Relaxed structures from a DFT study of these cases:
- the reaction O-H* + hexyne → O-(hexyne·H)* (hexyne = 3-hexyne) on amorphous Ta2O5 with 4.7 OH per nm²
- 3-hexyne adsorbed on amorphous Ta2O5 with 4.7 OH per nm²

They can include metastable forms and reference structures, such as a clean host or a free molecule. Learned potentials proposed many of the starting structures, and made any amorphous part.

A slab (C6H22O66Ta24), relaxed in r2SCAN+rVV10 with the first 49 atoms held:
118
Lattice="11.1278 0 0 -0.443 11.4116 0 0 0 35" pbc="T T F"
H 3.724 9.519 6
H 2.882 7.387 6.176
O 2.842 9.295 6.318
O 2.924 6.495 6.567
H 0.595 9.244 6.573
H 1.854 0.684 7.546
O 0.745 9.534 7.479
H 6.773 5.905 7.679
O 9.882 7.999 7.74
O 7.698 6.181 7.752
O 4.599 10.291 7.785
O 2.536 0.328 8.125
O 4.84 5.154 8.054
Ta 2.679 9.712 8.248
Ta 3.183 6.081 8.387
O 7.596 0.341 8.471
O 9.711 10.951 8.577
H 5.228 4.593 8.747
O 1.61 5.16 8.701
O 10.525 2.332 8.774
O 10.202 5.142 8.752
Ta 9.133 6.652 8.841
O 3.209 7.957 8.753
Ta 5.841 0.005 9.033
O 1.934 2.64 8.963
Ta 10.502 9.309 9.037
O 4.866 1.625 9.154
Ta 9.224 1.087 9.33
Ta 0.371 3.85 9.551
O 7.918 2.576 9.663
O 1.227 9.525 9.707
Ta 3.028 1.444 9.814
O 8.508 8.423 9.819
O 3.427 10.754 9.916
O -0.254 7.551 10.129
O 3.652 5.793 10.381
O 8.093 5.995 10.474
O 5.946 4.169 10.618
O 5.814 10.594 10.649
Ta 7.89 4.029 10.814
O 9.86 3.814 10.904
O 9.649 0.663 11.041
O 5.704 8.032 10.97
O 10.435 9.963 11.014
O 1.763 1.004 11.234
O 3.557 2.826 11.165
O 1.224 3.877 11.188
Ta 7.494 7.897 11.373
O 2.809 8.551 11.393
Ta 4.328 4.613 11.55
Ta 0.812 8.424 11.544
Ta 4.378 9.511 11.615
Ta -0.21 11.4 12.222
O 1.224 6.753 12.396
O 7.708 9.404 12.465
O 3.76 11.194 12.527
O -0.04 2.028 12.56
O 8.009 3.503 12.583
Ta 1.954 2.71 12.713
O 10.209 8.095 12.711
O 0.988 9.977 12.732
O 2.922 4.592 12.949
O 5.366 5.526 12.884
Ta 10.043 3.591 12.97
O 9.952 5.429 12.984
O 7.696 6.82 12.998
O 4.818 8.985 13.347
O 3.566 2.277 13.686
O 9.685 11.122 13.688
O 1.622 0.868 13.772
O 0.791 3.92 13.838
Ta 1.752 5.835 14.013
Ta 3.47 0.367 14.096
Ta 9.647 7.015 14.072
O 3.049 7.171 14.229
Ta 8.186 10.163 14.171
O 6.645 11.246 14.249
Ta 6.483 5.96 14.322
O 9.393 3.177 14.745
O 0.146 6.645 14.906
O 8.654 8.486 14.952
O 2.901 10.061 15.034
O 8.327 5.69 15.161
Ta 4.009 8.532 15.154
O 6.284 4.292 15.254
O 5.668 7.25 15.276
O 4.822 0.789 15.472
O 2.361 5.257 15.804
Ta 8.014 3.776 15.866
H 0.601 2.175 15.96
Ta 6.527 0.34 16.082
H 0.368 8.807 16.127
H 2.003 4.482 16.244
O 5.424 9.685 16.161
O 7.999 10.783 16.16
O 7.367 2.04 16.253
H 6.103 9.106 16.527
H 3.031 6.849 16.763
O 3.364 7.766 16.778
H 8.689 10.661 16.837
C 0.563 2.41 17.024
H 0.249 3.451 17.138
C 0.272 8.992 17.202
H 9.687 1.658 17.345
H 1.563 2.291 17.446
H 9.494 7.97 17.41
C -0.192 10.353 17.409
C 11.036 0.086 17.588
O 8.598 4.261 17.597
H -0.208 6.937 17.638
H 1.288 8.9 17.596
C 10.694 1.492 17.741
C 10.501 7.926 17.835
H 8.813 5.153 17.883
O 6.321 0.177 17.973
H 5.523 10.859 18.481
H 10.643 1.748 18.804
H 10.427 8.071 18.913
